Relaxed structures from a DFT study of atomic Cl adsorbed on Ni/Si-terminated NiSi(111) precovered with 1.9 (Cp) per nm²

They can include metastable forms and reference structures, such as a clean host or a free molecule. Learned potentials proposed many of the starting structures, and made any amorphous part.

A slab (C15ClH15Ni56Si64), relaxed in rev-vdW-DF2 with the first 68 atoms held:
151
Lattice="12.7812 0 0 -2.3901 12.0786 0 0 0 25" pbc="T T F"
Si 12.391 1.375 6
Si 5.402 4.395 6
Si 11.195 7.415 6
Si 4.207 10.434 6
Ni 7.761 0.351 6.214
Ni 0.773 3.371 6.214
Ni 6.566 6.391 6.214
Ni -0.422 9.41 6.214
Si 2.795 2.331 6.349
Si 8.588 5.351 6.349
Si 1.6 8.37 6.349
Si 7.393 11.39 6.349
Si 8.068 2.721 6.425
Si 1.08 5.741 6.425
Si 6.873 8.76 6.425
Si -0.115 11.78 6.425
Ni 10.09 1.681 6.56
Ni 3.102 4.701 6.56
Ni 8.895 7.721 6.56
Ni 1.907 10.74 6.56
Si 5.46 0.657 6.774
Si 11.253 3.677 6.774
Si 4.265 6.697 6.774
Si 10.058 9.716 6.774
Ni 4.741 2.824 7.511
Ni 10.534 5.844 7.511
Ni 3.546 8.863 7.511
Ni 9.339 11.883 7.511
Ni 1.213 1.257 7.78
Ni 7.007 4.277 7.78
Ni 0.018 7.296 7.78
Ni 5.811 10.316 7.78
Si 7.483 0.404 8.517
Si 0.494 3.424 8.517
Si 6.288 6.443 8.517
Si -0.701 9.463 8.517
Ni 8.646 2.4 8.731
Ni 1.658 5.42 8.731
Ni 7.451 8.439 8.731
Ni 0.463 11.459 8.731
Si 10.668 1.36 8.866
Si 3.16 1.75 8.942
Si 3.68 4.379 8.866
Si 8.953 4.77 8.942
Si 9.473 7.399 8.866
Si 1.965 7.789 8.942
Si 2.485 10.419 8.866
Si 7.758 10.809 8.942
Ni 5.182 0.71 9.077
Ni 10.975 3.73 9.077
Ni 3.987 6.749 9.077
Ni 9.78 9.769 9.077
Si 6.345 2.706 9.291
Si -0.643 5.725 9.291
Si 5.15 8.745 9.291
Si -1.838 11.765 9.291
Ni -0.167 1.853 10.028
Ni 5.627 4.873 10.028
Ni -1.362 7.892 10.028
Ni 4.432 10.912 10.028
Ni 9.087 0.286 10.296
Ni 2.099 3.305 10.296
Ni 7.892 6.325 10.296
Ni 0.903 9.345 10.296
Si 8.368 2.453 11.033
Si 1.38 5.472 11.033
Si 7.173 8.492 11.033
Si 0.185 11.512 11.033
Ni 3.73 1.448 11.251
Ni 9.53 4.476 11.278
Ni 2.555 7.492 11.274
Ni 8.329 10.511 11.265
Si 5.746 0.397 11.389
Si 11.047 0.764 11.416
Si 11.538 3.402 11.384
Si 4.585 6.409 11.416
Si 9.851 6.806 11.442
Si 10.322 9.423 11.415
Si 2.847 9.859 11.408
Si 4.064 3.786 11.493
Ni 6.089 2.739 11.6
Ni -0.899 5.739 11.565
Ni 4.861 8.765 11.555
Ni -2.102 11.774 11.565
Si 0.27 7.75 11.736
Si 1.46 1.722 11.814
Si 7.239 4.75 11.756
Si 6.06 10.755 11.849
Ni 7.656 0.863 12.609
Ni 0.66 3.904 12.612
Ni 6.512 6.931 12.587
Ni -0.554 9.935 12.594
Ni 9.925 2.311 12.769
Ni 2.975 5.393 12.798
Ni 8.753 8.333 12.815
Ni 1.725 11.398 12.793
Ni 11.594 0.356 13.612
Si 3.441 1.411 13.642
Ni 10.415 6.358 13.645
Ni 3.288 9.45 13.595
Ni 4.641 3.444 13.732
Si 9.181 4.34 13.671
Si 2.165 7.406 13.655
Si 8.019 10.393 13.662
Si 11.809 2.71 13.935
Ni 6.872 4.734 13.926
Ni -0.127 7.699 13.891
Si 5.255 8.382 13.917
Si 3.645 11.766 13.919
Ni 1.107 1.727 14.033
Si 4.9 5.847 14.027
Si 10.621 8.698 14.03
Si -1.401 11.576 13.994
Si 6.843 2.513 14.084
Si -0.209 5.492 14.069
Ni 5.678 10.643 14.096
Si 9.386 0.621 14.183
Si 2.403 3.728 14.201
Si 8.2 6.616 14.236
Si 1.095 9.713 14.223
C 6.22 0.317 15.733
C -1.094 10.72 15.722
C 7.187 1.534 15.756
C 12.009 3.345 15.753
C 0.169 4.584 15.765
C 10.761 9.477 15.817
C 8.619 0.924 15.912
C 1.616 4.016 15.929
C 0.344 10.158 15.956
C 0.099 2.195 16.185
H 9.766 9.691 16.236
C 4.665 11.223 16.184
H 5.278 0.471 16.279
C 1.416 2.565 16.28
H 11.073 3.474 16.316
Cl 7.913 7.084 16.295
C 5.993 11.555 16.275
H 12.477 1.221 16.466
H 4.238 10.265 16.484
H 0.996 10.863 16.498
H -1.337 11.44 16.525
H 9.257 1.477 16.618
H 6.968 2.206 16.604
H 2.244 4.583 16.632
H -0.071 5.263 16.601
C -1.202 8.482 16.587
H 2.22 1.927 16.651
C 0.092 8.858 16.67
H 6.773 10.901 16.666
H 11.162 7.546 16.963
H 0.89 8.27 17.129

A slab (C15ClH15Ni56Si64), relaxed in rev-vdW-DF2 with the first 68 atoms held:
151
Lattice="12.7812 0 0 -2.3901 12.0786 0 0 0 25" pbc="T T F"
Si 12.391 1.375 6
Si 5.402 4.395 6
Si 11.195 7.415 6
Si 4.207 10.434 6
Ni 7.761 0.351 6.214
Ni 0.773 3.371 6.214
Ni 6.566 6.391 6.214
Ni -0.422 9.41 6.214
Si 2.795 2.331 6.349
Si 8.588 5.351 6.349
Si 1.6 8.37 6.349
Si 7.393 11.39 6.349
Si 8.068 2.721 6.425
Si 1.08 5.741 6.425
Si 6.873 8.76 6.425
Si -0.115 11.78 6.425
Ni 10.09 1.681 6.56
Ni 3.102 4.701 6.56
Ni 8.895 7.721 6.56
Ni 1.907 10.74 6.56
Si 5.46 0.657 6.774
Si 11.253 3.677 6.774
Si 4.265 6.697 6.774
Si 10.058 9.716 6.774
Ni 4.741 2.824 7.511
Ni 10.534 5.844 7.511
Ni 3.546 8.863 7.511
Ni 9.339 11.883 7.511
Ni 1.213 1.257 7.78
Ni 7.007 4.277 7.78
Ni 0.018 7.296 7.78
Ni 5.811 10.316 7.78
Si 7.483 0.404 8.517
Si 0.494 3.424 8.517
Si 6.288 6.443 8.517
Si -0.701 9.463 8.517
Ni 8.646 2.4 8.731
Ni 1.658 5.42 8.731
Ni 7.451 8.439 8.731
Ni 0.463 11.459 8.731
Si 10.668 1.36 8.866
Si 3.16 1.75 8.942
Si 3.68 4.379 8.866
Si 8.953 4.77 8.942
Si 9.473 7.399 8.866
Si 1.965 7.789 8.942
Si 2.485 10.419 8.866
Si 7.758 10.809 8.942
Ni 5.182 0.71 9.077
Ni 10.975 3.73 9.077
Ni 3.987 6.749 9.077
Ni 9.78 9.769 9.077
Si 6.345 2.706 9.291
Si -0.643 5.725 9.291
Si 5.15 8.745 9.291
Si -1.838 11.765 9.291
Ni -0.167 1.853 10.028
Ni 5.627 4.873 10.028
Ni -1.362 7.892 10.028
Ni 4.432 10.912 10.028
Ni 9.087 0.286 10.296
Ni 2.099 3.305 10.296
Ni 7.892 6.325 10.296
Ni 0.903 9.345 10.296
Si 8.368 2.453 11.033
Si 1.38 5.472 11.033
Si 7.173 8.492 11.033
Si 0.185 11.512 11.033
Ni 3.733 1.453 11.249
Ni 9.534 4.475 11.276
Ni 2.539 7.492 11.278
Ni 8.333 10.513 11.263
Si 5.761 0.41 11.377
Si 11.049 0.761 11.423
Si 11.539 3.398 11.387
Si 4.579 6.412 11.413
Si 9.855 6.801 11.422
Si 10.332 9.435 11.389
Si 2.85 9.86 11.394
Si 4.064 3.79 11.493
Ni 6.091 2.744 11.601
Ni -0.9 5.732 11.56
Ni 4.863 8.764 11.553
Ni -2.097 11.779 11.566
Si 1.465 1.72 11.819
Si 7.245 4.749 11.755
Si 0.247 7.76 11.818
Si 6.061 10.755 11.844
Ni 7.665 0.866 12.611
Ni 0.668 3.903 12.61
Ni 6.509 6.929 12.584
Ni -0.547 9.943 12.61
Ni 9.929 2.307 12.774
Ni 2.973 5.398 12.798
Ni 8.745 8.319 12.789
Ni 1.748 11.429 12.763
Ni 11.608 0.34 13.625
Si 3.451 1.417 13.643
Ni 10.422 6.365 13.618
Si 2.189 7.425 13.649
Ni 3.312 9.464 13.579
Ni 4.646 3.449 13.733
Si 9.188 4.34 13.67
Si 8.021 10.385 13.658
Si 11.821 2.698 13.929
Ni 6.875 4.735 13.925
Si 5.267 8.382 13.918
Si 10.61 8.742 13.932
Si 3.659 11.777 13.916
Ni 1.118 1.712 14.044
Si -0.188 5.508 14.049
Si 4.903 5.848 14.028
Si -1.394 11.557 14.05
Si 6.851 2.515 14.086
Ni -0.103 7.745 14.062
Ni 5.686 10.643 14.089
Si 9.394 0.618 14.188
Si 2.407 3.726 14.197
Si 8.204 6.61 14.225
Si 1.152 9.787 14.193
C 6.226 0.317 15.735
C 12.014 3.343 15.742
C 10.798 9.383 15.746
C 7.193 1.535 15.759
C 0.17 4.586 15.752
C -1.055 10.629 15.758
C 8.624 0.923 15.917
C 1.618 4.023 15.921
C 0.395 10.07 15.929
C 0.107 2.198 16.184
C -1.112 8.24 16.195
C 4.669 11.225 16.191
H 5.28 0.472 16.274
C 1.422 2.573 16.282
H 11.076 3.472 16.301
Cl 7.942 7.085 16.289
C 0.203 8.616 16.289
H 9.851 9.496 16.292
C 5.995 11.557 16.285
H 12.488 1.224 16.469
H 11.26 7.273 16.489
H 4.243 10.264 16.483
H 9.264 1.478 16.619
H 6.973 2.206 16.608
H 2.245 4.595 16.621
H -0.072 5.258 16.593
H 1.016 10.643 16.634
H -1.301 11.301 16.599
H 2.228 1.94 16.657
H 1.01 7.986 16.668
H 6.777 10.9 16.67

A slab (C15ClH15Ni56Si64), relaxed in rev-vdW-DF2 with the first 68 atoms held:
151
Lattice="12.7812 0 0 -2.3901 12.0786 0 0 0 25" pbc="T T F"
Si 12.391 1.375 6
Si 5.402 4.395 6
Si 11.195 7.415 6
Si 4.207 10.434 6
Ni 7.761 0.351 6.214
Ni 0.773 3.371 6.214
Ni 6.566 6.391 6.214
Ni -0.422 9.41 6.214
Si 2.795 2.331 6.349
Si 8.588 5.351 6.349
Si 1.6 8.37 6.349
Si 7.393 11.39 6.349
Si 8.068 2.721 6.425
Si 1.08 5.741 6.425
Si 6.873 8.76 6.425
Si -0.115 11.78 6.425
Ni 10.09 1.681 6.56
Ni 3.102 4.701 6.56
Ni 8.895 7.721 6.56
Ni 1.907 10.74 6.56
Si 5.46 0.657 6.774
Si 11.253 3.677 6.774
Si 4.265 6.697 6.774
Si 10.058 9.716 6.774
Ni 4.741 2.824 7.511
Ni 10.534 5.844 7.511
Ni 3.546 8.863 7.511
Ni 9.339 11.883 7.511
Ni 1.213 1.257 7.78
Ni 7.007 4.277 7.78
Ni 0.018 7.296 7.78
Ni 5.811 10.316 7.78
Si 7.483 0.404 8.517
Si 0.494 3.424 8.517
Si 6.288 6.443 8.517
Si -0.701 9.463 8.517
Ni 8.646 2.4 8.731
Ni 1.658 5.42 8.731
Ni 7.451 8.439 8.731
Ni 0.463 11.459 8.731
Si 10.668 1.36 8.866
Si 3.16 1.75 8.942
Si 3.68 4.379 8.866
Si 8.953 4.77 8.942
Si 9.473 7.399 8.866
Si 1.965 7.789 8.942
Si 2.485 10.419 8.866
Si 7.758 10.809 8.942
Ni 5.182 0.71 9.077
Ni 10.975 3.73 9.077
Ni 3.987 6.749 9.077
Ni 9.78 9.769 9.077
Si 6.345 2.706 9.291
Si -0.643 5.725 9.291
Si 5.15 8.745 9.291
Si -1.838 11.765 9.291
Ni -0.167 1.853 10.028
Ni 5.627 4.873 10.028
Ni -1.362 7.892 10.028
Ni 4.432 10.912 10.028
Ni 9.087 0.286 10.296
Ni 2.099 3.305 10.296
Ni 7.892 6.325 10.296
Ni 0.903 9.345 10.296
Si 8.368 2.453 11.033
Si 1.38 5.472 11.033
Si 7.173 8.492 11.033
Si 0.185 11.512 11.033
Ni 9.54 4.452 11.212
Ni 3.736 1.459 11.254
Ni 2.538 7.488 11.263
Ni 8.328 10.516 11.268
Si 5.766 0.413 11.377
Si 11.052 0.761 11.42
Si 11.558 3.407 11.377
Si 4.571 6.419 11.4
Si 10.324 9.43 11.392
Si 2.85 9.859 11.402
Si 4.059 3.798 11.476
Si 9.842 6.791 11.465
Ni 4.85 8.759 11.518
Ni 6.096 2.752 11.589
Ni -0.902 5.741 11.563
Ni -2.095 11.776 11.567
Si 1.462 1.721 11.819
Si 7.259 4.763 11.769
Si 0.255 7.758 11.82
Si 6.046 10.767 11.851
Ni 7.659 0.895 12.625
Ni 0.681 3.907 12.613
Ni -0.543 9.941 12.614
Ni 6.448 6.94 12.666
Ni 9.946 2.322 12.756
Ni 3.002 5.402 12.823
Ni 8.732 8.319 12.828
Ni 1.752 11.427 12.762
Ni 11.617 0.355 13.626
Si 3.445 1.402 13.645
Si 9.226 4.35 13.608
Si 2.222 7.433 13.642
Ni 3.349 9.479 13.584
Ni 4.649 3.414 13.7
Ni 10.449 6.388 13.671
Si 8.029 10.42 13.658
Si 5.406 8.578 13.8
Si 11.835 2.711 13.918
Ni 6.899 4.733 13.94
Si 10.628 8.755 13.936
Si 3.642 11.811 13.938
Ni 1.123 1.708 14.048
Si 6.816 2.522 14.104
Si -0.149 5.518 14.06
Si 4.87 5.727 14.141
Ni -0.077 7.752 14.065
Ni 5.71 10.768 14.112
Si -1.383 11.556 14.057
Si 9.408 0.688 14.206
Si 2.418 3.722 14.205
Si 8.227 6.553 14.249
Si 1.178 9.786 14.196
C 12.019 3.344 15.734
C 6.238 0.333 15.765
C 7.188 1.565 15.781
C 0.185 4.579 15.759
C 10.825 9.381 15.752
C -1.03 10.629 15.767
C 8.632 0.987 15.938
C 1.628 4.003 15.93
C 0.422 10.071 15.931
C 0.101 2.188 16.175
Cl 4.562 6.307 16.207
C -1.078 8.233 16.182
C 4.71 11.251 16.194
H 5.303 0.47 16.329
C 1.419 2.552 16.279
H 11.078 3.477 16.288
C 0.238 8.613 16.276
H 9.883 9.492 16.308
C 6.031 11.612 16.289
H 12.473 1.217 16.458
H 11.304 7.263 16.478
H 4.307 10.278 16.477
H 6.956 2.24 16.622
H 2.261 4.567 16.63
H -0.053 5.246 16.605
H 1.044 10.639 16.639
H -1.274 11.3 16.609
H 9.256 1.548 16.65
H 2.218 1.912 16.659
H 1.048 7.984 16.651
H 6.825 10.968 16.672
